Relaxed structures from a DFT study of an As dangling bond (backed by three Ga) near the interface of HfO2 on GaAs(110)

They can include metastable forms and reference structures, such as a clean host or a free molecule. Learned potentials proposed many of the starting structures, and made any amorphous part.

A periodic cell (As96Ga96H7Hf78O156, net moment 1 μB), relaxed in HSE06:
433
Lattice="11.3358 12.0234 0 -11.3358 12.0234 0 -0.0142 0.5917 27.5038" pbc="T T T"
Ga -3.122 14.281 0.11
Ga 8.208 14.294 0.104
As -10.094 12.123 0.299
As 1.24 12.13 0.306
As -4.43 16.376 0.295
As 6.896 16.394 0.284
As 1.319 4.036 0.429
Ga 8.652 10.35 0.419
Ga -8.512 14.064 0.434
Ga 2.827 14.066 0.435
As 1.322 16.059 0.432
As 7.299 8.276 0.549
Ga -2.643 10.368 0.477
Ga -2.834 6.159 0.63
Ga -8.679 10.15 0.572
Ga 2.652 10.158 0.576
Ga -2.837 18.182 0.618
As 1.287 8.077 0.723
As -4.003 8.312 0.652
As 1.287 20.1 0.718
Ga 2.624 6.022 0.794
Ga 2.624 18.047 0.795
As -1.532 2.172 2.187
Ga -5.492 12.205 2.197
Ga 5.841 12.207 2.191
As -1.526 14.19 2.194
Ga -0.012 0.21 2.382
Ga 5.696 8.227 2.425
As -7.03 10.239 2.371
As 4.308 10.237 2.365
Ga 0.013 12.245 2.406
As -7.045 14.134 2.413
As 4.293 14.139 2.415
Ga -5.681 16.188 2.412
Ga 5.655 16.194 2.41
Ga -0.033 4.079 2.456
As 4.314 6.199 2.497
Ga -5.639 8.237 2.504
Ga -0.032 16.099 2.454
As 4.316 18.229 2.501
As -1.419 22.241 2.523
As -1.387 6.132 2.563
As -1.381 10.244 2.555
As -1.389 18.154 2.56
Ga -0.089 8.194 2.704
Ga -0.094 20.213 2.695
As -4.261 12.192 4.349
As 7.073 12.192 4.343
Ga -2.824 14.177 4.303
Ga 8.51 14.178 4.3
As 1.458 4.149 4.404
Ga -8.474 10.238 4.398
Ga 2.87 10.236 4.398
As -9.927 12.224 4.412
As 1.43 12.232 4.426
Ga -8.432 14.173 4.436
Ga 2.915 14.181 4.444
As -4.264 16.167 4.42
As 1.459 16.175 4.406
As 7.073 16.17 4.418
Ga -2.867 6.151 4.506
Ga 2.853 6.182 4.482
As -4.235 8.194 4.497
As 7.093 8.19 4.454
Ga -2.843 10.219 4.507
Ga 8.482 10.212 4.493
Ga -2.872 18.174 4.498
Ga 2.851 18.208 4.483
As 1.461 20.232 4.549
As 1.468 8.207 4.554
As -1.414 2.18 6.334
As -1.411 14.203 6.337
Ga 0.011 0.184 6.447
Ga 0.024 4.172 6.396
As -7.089 10.207 6.427
As 4.251 10.207 6.426
Ga -5.652 12.194 6.371
Ga 5.686 12.195 6.368
Ga -5.661 16.185 6.444
Ga 0.023 16.196 6.395
Ga 5.679 16.191 6.446
As -1.402 6.178 6.465
As 4.274 6.179 6.48
Ga -5.668 8.203 6.477
Ga 0.015 8.191 6.529
Ga 5.667 8.199 6.451
As -1.393 10.199 6.488
Ga 0.019 12.21 6.452
As -7.074 14.184 6.469
As 4.27 14.19 6.474
As -1.406 18.202 6.459
As 4.273 18.206 6.483
Ga 0.011 20.213 6.526
As -1.4 22.219 6.476
As 1.456 4.187 8.381
Ga -8.504 10.212 8.446
Ga 2.834 10.212 8.445
As -4.225 12.185 8.364
As 7.111 12.186 8.363
Ga -2.824 14.205 8.354
Ga 8.512 14.206 8.353
As 1.455 16.212 8.381
Ga -2.829 6.187 8.462
Ga 2.865 6.19 8.495
As -4.243 8.205 8.472
As 1.445 8.184 8.512
As 7.091 8.203 8.453
Ga -2.794 10.189 8.502
Ga 8.539 10.187 8.494
As -9.934 12.202 8.485
As 1.406 12.204 8.49
Ga -8.496 14.185 8.472
Ga 2.842 14.188 8.473
As -4.251 16.2 8.45
As 7.087 16.204 8.452
Ga -2.832 18.208 8.457
Ga 2.865 18.214 8.498
As 1.442 20.207 8.509
As -1.362 2.208 10.331
Ga -5.663 12.191 10.343
Ga 5.674 12.192 10.342
As -1.362 14.231 10.333
Ga 0.062 4.202 10.369
Ga 5.647 8.237 10.443
Ga -5.71 16.2 10.444
Ga 0.061 16.226 10.368
Ga 5.627 16.202 10.444
As -1.406 6.177 10.454
As 4.261 6.211 10.519
Ga 0.053 8.146 10.532
Ga -5.689 8.238 10.457
As -7.14 10.221 10.471
As -1.341 10.164 10.511
As 4.198 10.222 10.469
Ga 0.021 12.211 10.546
As -7.1 14.178 10.484
As 4.237 14.181 10.486
As -1.409 18.199 10.45
As 4.259 18.236 10.524
Ga 0.05 20.168 10.53
As -1.343 22.186 10.505
Ga 0.018 24.233 10.543
As -4.053 12.188 12.204
As 7.283 12.188 12.203
Ga 8.495 14.307 12.249
As 1.525 4.175 12.332
Ga -2.842 14.307 12.251
As 1.523 16.198 12.333
Ga -2.951 6.217 12.361
As 7.023 8.234 12.447
As -4.313 16.221 12.444
As 7.026 16.221 12.442
Ga -2.954 18.24 12.358
As -4.311 8.235 12.459
Ga -2.763 10.124 12.502
Ga 8.57 10.123 12.497
Ga -8.6 10.213 12.498
Ga 2.737 10.213 12.497
Ga 2.972 6.149 12.647
As 1.454 8.119 12.57
As -9.976 12.234 12.642
As 1.362 12.235 12.645
Ga -8.43 14.155 12.586
Ga 2.907 14.156 12.586
As 1.451 20.141 12.57
Ga 2.97 18.171 12.652
Ga -5.653 12.106 13.933
Ga 5.683 12.104 13.934
As -1.319 2.346 14.199
Ga -0.006 4.504 14.155
As -1.32 14.37 14.201
Ga -0.01 16.528 14.155
As -1.663 6.248 14.408
Ga -0.153 8.202 14.425
As -7.175 10.24 14.41
As 4.162 10.238 14.409
As -1.668 18.271 14.408
Ga -0.158 20.224 14.422
Ga 5.646 8.249 14.503
Ga -5.69 8.252 14.511
Ga -5.647 16.191 14.537
Ga 5.693 16.187 14.534
Ga -0.211 12.239 14.634
Ga 11.123 12.237 14.632
As -6.988 14.087 14.563
As 4.349 14.086 14.563
As 4.288 6.191 14.75
As -1.539 10.201 14.683
As -1.543 22.223 14.68
As 4.295 18.211 14.753
H -2.366 14.431 15.295
H 8.97 14.43 15.292
O 1.15 5.056 15.445
O 1.148 17.082 15.442
O -4.859 11.695 15.605
O 6.476 11.693 15.606
H -4.733 8.47 15.731
H 6.613 8.462 15.715
O -4.325 16.164 15.972
O 7.016 16.157 15.967
O 0.405 8.03 16.318
O 0.4 20.05 16.316
O 0.083 0.743 16.515
O 0.082 12.769 16.517
Hf 4.367 11.948 16.619
Hf -6.965 11.951 16.619
Hf -3.009 5.622 16.737
Hf -3.014 17.653 16.742
Hf 1.576 6.268 16.827
Hf 1.569 18.29 16.828
O -2.674 7.906 17.216
O -2.679 19.925 17.221
O -2.277 3.825 17.31
Hf -1.097 9.078 17.335
O -2.279 15.854 17.313
Hf -1.101 21.098 17.333
O -4.802 6.309 17.44
Hf -4.105 11.625 17.39
Hf 7.225 11.618 17.393
O -8.597 10.779 17.484
O 2.738 10.778 17.49
O -8.253 13.238 17.471
O -5.475 13.234 17.472
O 3.08 13.238 17.468
O 5.858 13.228 17.474
O -4.807 18.338 17.45
Hf -0.946 2.342 17.65
O 3.244 7.506 17.646
Hf -4.41 14.904 17.634
Hf 6.924 14.899 17.63
O 3.24 19.527 17.636
O 2.901 4.935 17.709
O -2.802 13.348 17.702
O 8.532 13.342 17.706
Hf -0.947 14.371 17.651
O 2.896 16.956 17.709
O -5.965 10.532 17.775
O 5.368 10.526 17.773
O -2.358 10.671 17.818
O 8.972 10.664 17.819
O -6.238 15.824 17.883
O 5.095 15.819 17.868
Hf 4.64 5.959 18.036
Hf 4.639 17.979 18.015
O 0.255 5.569 18.066
Hf -10.035 12.217 18.063
Hf 1.299 12.218 18.064
O 0.246 17.587 18.063
O 1.082 2.481 18.21
O 1.081 14.504 18.212
Hf -8.126 15.064 18.391
Hf 3.209 15.062 18.389
Hf -7.631 9.316 18.476
Hf 3.707 9.317 18.486
O -2.61 5.965 18.737
O 0.064 10.441 18.679
O -2.616 17.988 18.747
O 0.062 22.462 18.671
Hf -3.91 7.579 18.927
Hf -3.912 19.603 18.942
O -0.516 0.953 19.133
O -0.703 7.963 19.064
O -0.518 12.98 19.134
O -0.704 19.982 19.06
O -6.056 7.765 19.232
O 5.281 7.772 19.249
O -4.077 11.802 19.493
O 7.253 11.793 19.497
Hf -0.783 5.956 19.648
Hf -2.006 11.719 19.6
Hf 9.326 11.718 19.597
Hf -0.786 17.975 19.65
O -0.916 3.477 19.677
O -4.178 15.257 19.673
O 7.158 15.256 19.666
O -0.916 15.502 19.681
O 2.159 9.099 19.877
O -3.661 9.285 19.878
O 7.685 9.281 19.897
O 2.156 21.119 19.865
O -9.397 12.721 19.989
O 1.939 12.718 19.991
O -6.424 17.276 20.006
O 4.912 17.267 19.99
O 2.253 3.769 20.054
O -6.995 14.186 20.054
O 4.341 14.179 20.051
O 2.253 15.789 20.054
O -7.123 10.369 20.218
O 4.216 10.371 20.229
Hf 0.722 2.429 20.437
Hf 0.167 9.179 20.38
Hf 0.723 14.449 20.439
Hf 0.164 21.202 20.372
Hf -5.056 10.493 20.652
Hf 6.284 10.486 20.67
O -4.085 6.829 20.826
O -4.088 18.849 20.841
Hf -2.556 3.409 20.931
Hf -2.557 15.433 20.938
O -2.394 13.291 20.98
O 8.94 13.29 20.976
Hf -5.808 15.496 20.977
Hf 5.528 15.49 20.973
O 0.672 6.389 21.054
O -1.211 10.617 21.086
O 0.672 18.408 21.051
O -1.21 22.639 21.08
O -1.931 5.3 21.229
Hf 3.497 12.622 21.249
O -1.931 17.323 21.235
Hf 5.265 6.823 21.284
Hf -7.842 12.632 21.25
Hf 5.263 18.841 21.255
O 3.293 7.081 21.46
O 3.293 19.102 21.453
Hf 2.272 5.174 21.569
O -5.911 12.119 21.616
O 5.427 12.116 21.625
Hf 2.272 17.194 21.567
O -1.275 8.062 21.686
Hf -8.212 9.175 21.742
O -1.276 20.081 21.682
Hf 3.13 9.174 21.756
O -6.048 8.838 21.883
O 5.293 8.841 21.907
O 0.165 1.3 22.086
O 0.905 3.703 22.118
O 0.165 13.32 22.089
O 0.908 15.722 22.12
O -4.118 16.369 22.127
O 7.219 16.365 22.118
O 1.146 8.928 22.239
O 1.142 20.951 22.228
O -3.808 10.857 22.345
O -7.226 16.309 22.261
O 4.109 16.303 22.251
O 7.536 10.864 22.353
Hf -3.162 6.267 22.582
O -8.276 11.071 22.565
O 3.063 11.069 22.576
O -8.44 13.9 22.599
O 2.898 13.892 22.599
Hf -3.158 18.291 22.593
Hf -2.138 9.587 22.743
O 5.934 14.349 22.718
O -5.405 14.351 22.721
Hf -2.136 21.609 22.739
O -2.019 3 22.855
Hf -1.665 12.933 22.873
Hf 9.671 12.933 22.869
O -2.02 15.023 22.861
Hf 0.2 7.256 23.064
Hf 0.201 19.278 23.059
O -5.459 6.518 23.178
O -5.468 18.551 23.211
O -3.591 8.275 23.335
O -3.588 20.3 23.336
O 1.783 5.906 23.387
Hf -5.076 12.28 23.408
Hf 6.263 12.282 23.415
O 1.782 17.927 23.384
O -1.35 6.067 23.621
O -1.346 18.088 23.625
Hf 0.959 2.419 23.745
Hf 0.96 14.437 23.748
O -1.308 11.153 23.801
O -1.301 23.176 23.793
Hf -5.529 8.657 23.913
O -7.804 8.849 23.949
Hf 5.82 8.655 23.957
O 3.547 8.838 23.971
O -3.424 13.168 24.047
O 7.916 13.172 24.049
Hf -7.106 15.073 23.977
Hf 4.228 15.068 23.969
Hf -3.74 15.213 24.017
Hf 7.598 15.214 24.011
O -1.082 8.608 24.184
O -1.078 20.631 24.178
O -5.795 10.611 24.305
O 5.543 10.617 24.316
O -3.524 5.327 24.48
O -6.741 12.981 24.49
O 4.597 12.986 24.495
O -3.521 17.349 24.489
O -0.612 1.451 24.61
Hf -7.914 11.381 24.557
Hf 3.426 11.387 24.566
O -0.613 13.475 24.614
O -9.612 12.436 24.67
O 1.721 12.436 24.677
O 2.427 3.23 24.839
O 4.014 5.05 24.808
O 2.429 15.247 24.84
O 4.008 17.07 24.79
O 0.186 4.238 24.895
O 0.188 16.254 24.896
O -5.411 15.568 25.027
O 5.923 15.569 25.017
O 0.88 7.285 25.172
Hf -5.51 17.717 25.221
Hf 5.818 17.712 25.194
O 0.882 19.308 25.166
Hf 2.035 5.261 25.289
O 0.949 9.875 25.342
Hf 2.032 17.279 25.287
O 0.954 21.896 25.34
Hf -1.517 5.095 25.376
Hf -0.032 11.674 25.402
Hf -1.515 17.111 25.379
Hf -0.028 23.695 25.393
O -5.643 7.627 25.559
O 5.777 7.635 25.615
Hf 2.539 8.55 25.682
Hf 2.545 20.566 25.671
O -2.519 3.384 25.789
O -2.519 15.4 25.794
Hf -0.609 8.577 26.087
Hf -0.607 20.596 26.081
O -7.924 10.317 26.314
O 3.406 10.326 26.319
O 3.116 6.782 26.423
O 3.106 18.797 26.422
O -1.602 6.786 26.57
O -1.332 10.432 26.6
O -1.588 18.799 26.569
O -1.333 22.456 26.584
H -7.46 14.626 26.787
H 3.88 14.631 26.791
H -4.915 8.849 26.96
As -4.303 12.72 27.501
As 7.017 12.738 27.488

A periodic cell (As96Ga96H7Hf78O156, charge -1), relaxed in HSE06:
433
Lattice="11.3358 12.0234 0 -11.3358 12.0234 0 -0.0142 0.5917 27.5038" pbc="T T T"
As -4.282 12.144 0.004
As 7.073 12.121 0.011
Ga -3.136 14.312 0.121
Ga 8.204 14.277 0.118
As 7.146 8.328 0.18
As -10.08 12.129 0.304
As 1.254 12.129 0.301
As -4.411 16.428 0.289
As 6.907 16.396 0.286
As 1.317 4.028 0.444
Ga -8.503 14.067 0.44
Ga 2.837 14.071 0.437
As 1.334 16.063 0.439
Ga 8.617 10.228 0.5
Ga -2.637 10.378 0.478
Ga -2.827 6.165 0.634
Ga -8.672 10.154 0.575
Ga 2.678 10.16 0.579
Ga -2.898 18.347 0.606
As 1.301 8.078 0.723
As -3.994 8.32 0.654
As 1.298 20.103 0.725
Ga 2.629 6.009 0.817
Ga 2.632 18.052 0.8
As -1.52 2.175 2.198
Ga -5.486 12.217 2.199
Ga 5.849 12.206 2.179
As -1.519 14.203 2.192
Ga 5.841 8.254 2.261
Ga 0.009 0.218 2.395
As -7.021 10.247 2.374
As 4.347 10.219 2.353
Ga 0.023 12.259 2.399
As 4.305 14.143 2.415
As -7.03 14.151 2.414
Ga -0.047 16.132 2.446
Ga -5.68 16.217 2.39
Ga 5.663 16.197 2.41
Ga -0.027 4.078 2.47
As 4.357 6.252 2.474
Ga -5.632 8.245 2.505
As -1.404 18.178 2.524
As 4.327 18.235 2.504
As -1.38 22.27 2.539
As -1.376 6.139 2.565
As -1.37 10.253 2.553
Ga -0.076 8.202 2.701
Ga -0.095 20.224 2.707
As -4.25 12.202 4.349
As 7.084 12.19 4.341
Ga -2.818 14.194 4.298
Ga 8.517 14.174 4.302
As 1.485 4.17 4.402
As 7.097 8.203 4.403
Ga -8.465 10.246 4.401
Ga 2.901 10.238 4.375
As -9.902 12.242 4.42
As 1.448 12.233 4.416
Ga -8.412 14.188 4.438
Ga 2.918 14.194 4.435
As -4.253 16.185 4.404
As 1.459 16.187 4.396
As 7.085 16.173 4.419
Ga -2.858 6.156 4.505
Ga 2.892 6.204 4.456
As -4.223 8.201 4.498
As 1.485 8.216 4.548
Ga -2.832 10.228 4.503
Ga 8.503 10.21 4.487
Ga -2.859 18.199 4.478
Ga 2.859 18.214 4.485
As 1.475 20.237 4.55
As -1.398 2.189 6.333
As -1.4 14.21 6.331
Ga 0.025 0.19 6.445
Ga 0.044 4.181 6.388
Ga 5.694 8.21 6.41
As -7.076 10.214 6.429
As 4.266 10.211 6.417
Ga -5.64 12.202 6.37
Ga 0.034 12.216 6.44
Ga 5.699 12.2 6.36
Ga -5.64 16.199 6.431
Ga 0.031 16.208 6.388
Ga 5.689 16.195 6.442
As -1.388 6.185 6.463
As 4.293 6.192 6.47
Ga -5.658 8.209 6.476
Ga 0.03 8.197 6.52
As -1.38 10.205 6.484
As -7.054 14.198 6.471
As 4.278 14.195 6.468
As -1.398 18.211 6.45
As 4.285 18.21 6.485
Ga 0.021 20.221 6.524
As -1.387 22.228 6.479
Ga -2.811 14.211 8.348
Ga 8.526 14.211 8.349
As 1.47 4.195 8.379
As 7.101 8.211 8.435
Ga -8.494 10.217 8.445
Ga 2.849 10.216 8.434
As -4.213 12.191 8.364
As 7.122 12.192 8.36
As -4.237 16.209 8.445
As 1.464 16.217 8.378
As 7.098 16.208 8.45
Ga -2.819 18.218 8.447
Ga -2.817 6.191 8.458
Ga 2.883 6.197 8.483
As -4.231 8.21 8.472
As 1.457 8.189 8.508
Ga -2.782 10.194 8.497
Ga 8.552 10.193 8.492
As -9.921 12.209 8.487
As 1.417 12.208 8.483
Ga -8.482 14.192 8.468
Ga 2.853 14.193 8.466
Ga 2.874 18.219 8.497
As 1.453 20.212 8.511
As -1.35 2.212 10.331
Ga -5.652 12.195 10.341
Ga 5.685 12.196 10.338
As -1.351 14.234 10.331
Ga 0.074 4.207 10.364
Ga 5.661 8.241 10.427
Ga -5.697 16.205 10.436
Ga 0.07 16.231 10.364
Ga 5.637 16.206 10.441
As -1.4 18.204 10.447
As -1.396 6.18 10.452
As 4.272 6.216 10.513
Ga 0.064 8.149 10.527
Ga -5.678 8.241 10.455
As -7.129 10.224 10.471
As -1.331 10.167 10.508
As 4.209 10.225 10.462
Ga -11.306 12.213 10.542
Ga 0.032 12.214 10.54
As -7.089 14.183 10.483
As 4.246 14.184 10.482
As 4.269 18.239 10.525
Ga 0.06 20.172 10.53
As -1.334 22.19 10.507
As -4.045 12.19 12.205
As 7.29 12.191 12.203
Ga -2.833 14.31 12.248
Ga 8.505 14.309 12.248
As 1.535 4.178 12.33
As 1.531 16.201 12.331
Ga -2.942 6.219 12.359
As 7.03 8.237 12.439
As -4.304 16.223 12.44
As 7.035 16.223 12.441
Ga -2.946 18.243 12.354
As -4.302 8.237 12.458
Ga -2.754 10.126 12.499
Ga 8.579 10.125 12.496
Ga -8.593 10.214 12.496
Ga 2.748 10.215 12.491
Ga 2.984 6.152 12.642
As 1.462 8.12 12.569
As -9.968 12.236 12.644
As 1.37 12.236 12.641
Ga -8.421 14.157 12.583
Ga 2.915 14.158 12.582
As 1.458 20.143 12.574
Ga 2.979 18.174 12.654
Ga -5.648 12.107 13.934
Ga 5.69 12.107 13.934
As -1.311 2.348 14.2
Ga 0.003 4.505 14.153
As -1.312 14.372 14.199
Ga -0.003 16.532 14.152
As -1.657 6.246 14.409
Ga -0.147 8.201 14.424
As -7.169 10.239 14.409
As 4.169 10.239 14.406
As -1.665 18.271 14.408
Ga -0.154 20.225 14.425
Ga 5.654 8.249 14.496
Ga -5.682 8.252 14.511
Ga -5.641 16.19 14.532
Ga 5.701 16.187 14.532
Ga -0.205 12.24 14.631
Ga 11.127 12.237 14.633
As -6.983 14.087 14.563
As 4.354 14.088 14.561
As 4.297 6.191 14.748
As -1.531 10.2 14.68
As -1.539 22.224 14.682
As 4.304 18.211 14.755
H -2.357 14.431 15.294
H 8.98 14.434 15.294
O 1.157 5.058 15.444
O 1.153 17.089 15.441
O -4.856 11.695 15.605
O 6.48 11.697 15.607
H -4.726 8.473 15.731
H 6.622 8.463 15.708
O -4.324 16.16 15.971
O 7.02 16.155 15.966
O 0.403 8.028 16.32
O 0.397 20.053 16.322
O 0.078 0.74 16.518
O 0.08 12.767 16.516
Hf -6.971 11.95 16.619
Hf 4.365 11.949 16.618
Hf -3.009 5.623 16.739
Hf -3.016 17.649 16.741
Hf 1.57 6.266 16.834
Hf 1.562 18.291 16.836
O -2.677 7.898 17.216
O -2.682 19.923 17.219
O -2.277 3.826 17.313
Hf -1.102 9.073 17.336
O -2.282 15.85 17.312
Hf -1.106 21.097 17.34
O -4.805 6.306 17.438
Hf -4.111 11.62 17.393
Hf 7.223 11.621 17.396
O -4.81 18.334 17.444
O -8.605 10.776 17.484
O 2.734 10.777 17.487
O -8.261 13.235 17.47
O -5.482 13.229 17.474
O 3.074 13.238 17.465
O 5.852 13.229 17.477
O 3.239 7.5 17.643
Hf -4.416 14.9 17.634
Hf 6.918 14.899 17.631
O 3.233 19.526 17.635
Hf -0.952 2.34 17.655
O 2.894 4.931 17.716
O -2.809 13.344 17.703
O 8.524 13.345 17.701
Hf -0.952 14.368 17.654
O 2.889 16.957 17.715
O -5.973 10.529 17.771
O 5.363 10.527 17.767
O -2.365 10.665 17.815
O 8.969 10.666 17.819
O -6.245 15.819 17.875
O 5.087 15.819 17.858
Hf 4.637 5.953 18.032
Hf 4.635 17.977 18.013
O 0.243 5.562 18.064
Hf -10.043 12.213 18.066
Hf 1.296 12.216 18.063
O 0.235 17.584 18.062
O 1.076 2.475 18.214
O 1.075 14.504 18.21
Hf -8.132 15.059 18.395
Hf 3.203 15.062 18.392
Hf -7.639 9.313 18.479
Hf 3.702 9.313 18.483
O -2.617 5.961 18.742
O 0.056 10.437 18.676
O -2.623 17.983 18.743
O 0.052 22.458 18.681
Hf -3.918 7.573 18.931
Hf -3.918 19.599 18.938
O -0.709 7.956 19.062
O -0.522 12.974 19.134
O 10.81 12.971 19.135
O -0.717 19.978 19.066
O -6.062 7.761 19.23
O 5.277 7.765 19.241
O -4.084 11.794 19.495
O 7.25 11.791 19.499
Hf -2.011 11.713 19.601
Hf 9.323 11.708 19.608
O -0.921 3.471 19.681
Hf -0.79 5.948 19.652
O -4.184 15.251 19.671
O 7.152 15.253 19.666
O -0.924 15.496 19.679
Hf -0.796 17.968 19.654
O 2.15 9.096 19.868
O -3.663 9.279 19.876
O 7.676 9.282 19.887
O 2.147 21.116 19.866
O -9.403 12.715 19.99
O 1.936 12.721 19.986
O 4.338 14.185 20.045
O -6.423 17.269 20.001
O 4.914 17.264 19.984
O 2.245 3.762 20.057
O -7 14.179 20.05
O 2.244 15.787 20.056
O -7.127 10.362 20.217
O 4.22 10.35 20.222
Hf 0.716 2.421 20.445
Hf 0.159 9.173 20.378
Hf 0.715 14.448 20.442
Hf 0.154 21.192 20.384
Hf -5.059 10.483 20.658
Hf 6.28 10.483 20.673
O -4.093 6.825 20.829
O -4.088 18.852 20.836
Hf -2.563 3.401 20.937
Hf -2.564 15.425 20.941
O -2.4 13.281 20.978
O 8.933 13.283 20.98
Hf -5.812 15.487 20.984
Hf 5.524 15.49 20.978
O 0.662 18.411 21.049
O 0.667 6.383 21.052
O -1.217 10.61 21.085
O -1.219 22.631 21.092
O -1.938 5.294 21.231
Hf -7.846 12.623 21.248
O -1.941 17.316 21.235
Hf 5.261 6.818 21.277
Hf 3.487 12.636 21.252
Hf 5.254 18.83 21.262
O 3.285 19.096 21.449
O 3.288 7.075 21.463
Hf 2.264 5.167 21.576
O -5.917 12.106 21.616
O 5.416 12.113 21.618
Hf 2.257 17.194 21.571
O -1.285 8.054 21.686
O -1.288 20.08 21.694
Hf 3.117 21.191 21.745
Hf 3.119 9.174 21.753
O -6.053 8.829 21.882
O 5.284 8.834 21.915
O 0.153 1.29 22.089
O 0.897 3.693 22.122
O 0.157 13.318 22.088
O 0.886 15.725 22.118
O -4.121 16.352 22.126
O 7.214 16.361 22.121
O 1.133 8.922 22.229
O 4.104 16.312 22.249
O 1.138 20.942 22.231
O -3.811 10.85 22.345
O -7.237 16.297 22.255
O 7.523 10.854 22.357
O 3.035 11.079 22.548
Hf -3.168 6.264 22.587
O -8.286 11.065 22.56
O -8.45 13.89 22.593
O 2.881 13.912 22.586
Hf -3.174 18.285 22.598
Hf -2.142 9.579 22.747
O -5.418 14.337 22.716
O 5.917 14.347 22.715
Hf -2.146 21.601 22.761
O -2.028 2.993 22.859
Hf -1.671 12.923 22.873
Hf 9.659 12.924 22.879
O -2.026 15.011 22.861
Hf 0.195 7.253 23.07
Hf 0.19 19.276 23.075
O -5.468 6.513 23.182
O -5.442 18.526 23.181
O -3.597 8.27 23.337
O 1.771 5.896 23.389
Hf -5.087 12.274 23.411
Hf 6.243 12.281 23.416
O 1.77 17.921 23.385
O -3.597 20.291 23.368
O -1.356 6.064 23.624
O -1.359 18.086 23.629
Hf 0.944 2.403 23.753
O -1.308 11.146 23.8
Hf 0.941 14.443 23.751
O -1.317 23.171 23.805
Hf -5.538 8.652 23.917
O -7.807 8.844 23.95
O 3.5 8.885 23.946
Hf 5.801 8.654 23.956
O -3.431 13.158 24.047
O 7.9 13.167 24.046
Hf -7.122 15.055 23.974
Hf 4.214 15.066 23.97
Hf -3.739 15.204 24.03
Hf 7.594 15.21 24.022
O -1.085 8.605 24.186
O -1.074 20.63 24.188
O -5.801 10.604 24.305
O 5.513 10.614 24.296
O -3.533 5.327 24.483
O -6.755 12.969 24.489
O 4.569 12.976 24.478
O -3.532 17.341 24.492
O -0.627 1.443 24.617
Hf -7.935 11.374 24.558
Hf 3.406 11.359 24.551
O -0.623 13.469 24.615
O -9.624 12.438 24.667
O 1.714 12.437 24.661
O 2.412 3.21 24.843
O 3.995 5.022 24.797
O 2.414 15.248 24.838
O 3.999 17.066 24.793
O 0.17 4.231 24.904
O 0.173 16.262 24.908
O -5.424 15.545 25.019
O 5.912 15.564 25.016
O 0.881 7.288 25.165
Hf -5.536 17.693 25.213
Hf 5.808 17.707 25.203
O 0.887 19.309 25.168
Hf 2.018 5.244 25.297
O 0.962 9.872 25.344
Hf 2.021 17.281 25.296
O 0.964 21.902 25.333
Hf -1.529 5.095 25.383
Hf -0.026 11.669 25.401
Hf -1.533 17.123 25.394
Hf -0.042 23.685 25.415
O 5.512 7.582 25.537
O -5.644 7.624 25.563
Hf 2.562 8.53 25.69
Hf 2.542 20.565 25.68
O -2.53 3.382 25.787
O -2.527 15.396 25.792
Hf -0.594 8.578 26.09
Hf -0.613 20.6 26.102
O -7.917 10.317 26.315
O 3.406 10.318 26.315
O 3.065 6.741 26.433
O 3.111 18.795 26.424
O -1.596 6.789 26.572
O -1.325 10.432 26.601
O -1.576 18.806 26.566
O -1.299 22.456 26.607
H -7.452 14.645 26.791
H 3.884 14.643 26.785
H -4.908 8.856 26.963
